Relaxed point defects in ThFeAsN (P4/nmm)

Each is one defect in a periodic cell, named by the atoms that it adds and removes. Nearby atoms may have rearranged, and its site needn't be the most stable one. Unless it was free, the lattice is the bulk crystal's, which may come from another functional.

One interstitial Zn atom (As16Fe16N16Th16Zn), relaxed in r2SCAN with the lattice free:
65
Lattice="-0.0602 -4.0419 -8.9148 8.2002 8.1835 0.0149 12.3186 4.0945 17.898" pbc="T T T"
As 3.034 -0.938 -7.485
As 7.021 3.153 -7.44
Th 5.101 1.053 -5.605
Th 9.214 5.132 -5.614
N 1.008 -1.009 -4.495
N 3.061 1.047 -4.461
N 7.153 5.121 -4.479
N 5.106 3.082 -4.443
Th 3.048 -0.982 -3.339
Th 7.139 3.104 -3.29
As 5.177 1.093 -1.391
As 9.243 5.126 -1.301
Fe 8.19 7.199 -0.596
Zn 10.509 7.144 -0.269
Fe 5.022 -0.936 0.026
Fe 7.159 1.06 0.041
Fe 5.134 3.099 0.039
Fe 3.258 1.115 0.066
Fe 9.227 3.099 0.104
Fe 7.12 5.071 0.099
Fe 11.465 4.957 0.186
As 7.116 -0.978 1.412
As 11.256 3.003 1.519
As 7.172 3.071 1.456
As 11.525 7.108 1.813
Th 5.15 1.006 3.339
Th 9.19 1.073 3.331
Th 9.257 5.12 3.352
Th 13.324 5.144 3.395
N 7.175 1.052 4.513
N 5.151 3.07 4.476
N 9.217 3.102 4.513
N 7.202 5.119 4.476
N 9.25 7.158 4.496
N 11.298 9.197 4.494
N 11.271 5.128 4.555
N 13.342 7.179 4.587
Th 7.176 3.09 5.656
Th 11.249 3.101 5.683
Th 11.282 7.175 5.68
Th 15.363 7.2 5.702
As 9.168 1.081 7.563
As 9.252 5.143 7.587
As 13.332 5.115 7.61
As 13.395 9.184 7.585
Fe 11.121 1.161 8.986
Fe 9.206 3.115 8.972
Fe 11.295 5.098 8.963
Fe 15.367 5.149 8.985
Fe 13.362 7.139 9.005
Fe 17.428 7.203 8.956
Fe 15.384 9.216 8.992
Fe 13.286 3.114 9.059
As 11.234 3.12 10.4
As 15.396 7.182 10.362
Th 13.341 5.134 12.27
Th 17.416 9.201 12.273
N 9.227 3.066 13.382
N 11.291 5.123 13.412
N 13.357 7.146 13.469
N 15.413 9.191 13.473
Th 11.246 3.079 14.503
Th 15.392 7.162 14.621
As 17.462 9.197 16.522
As 13.366 5.151 16.59
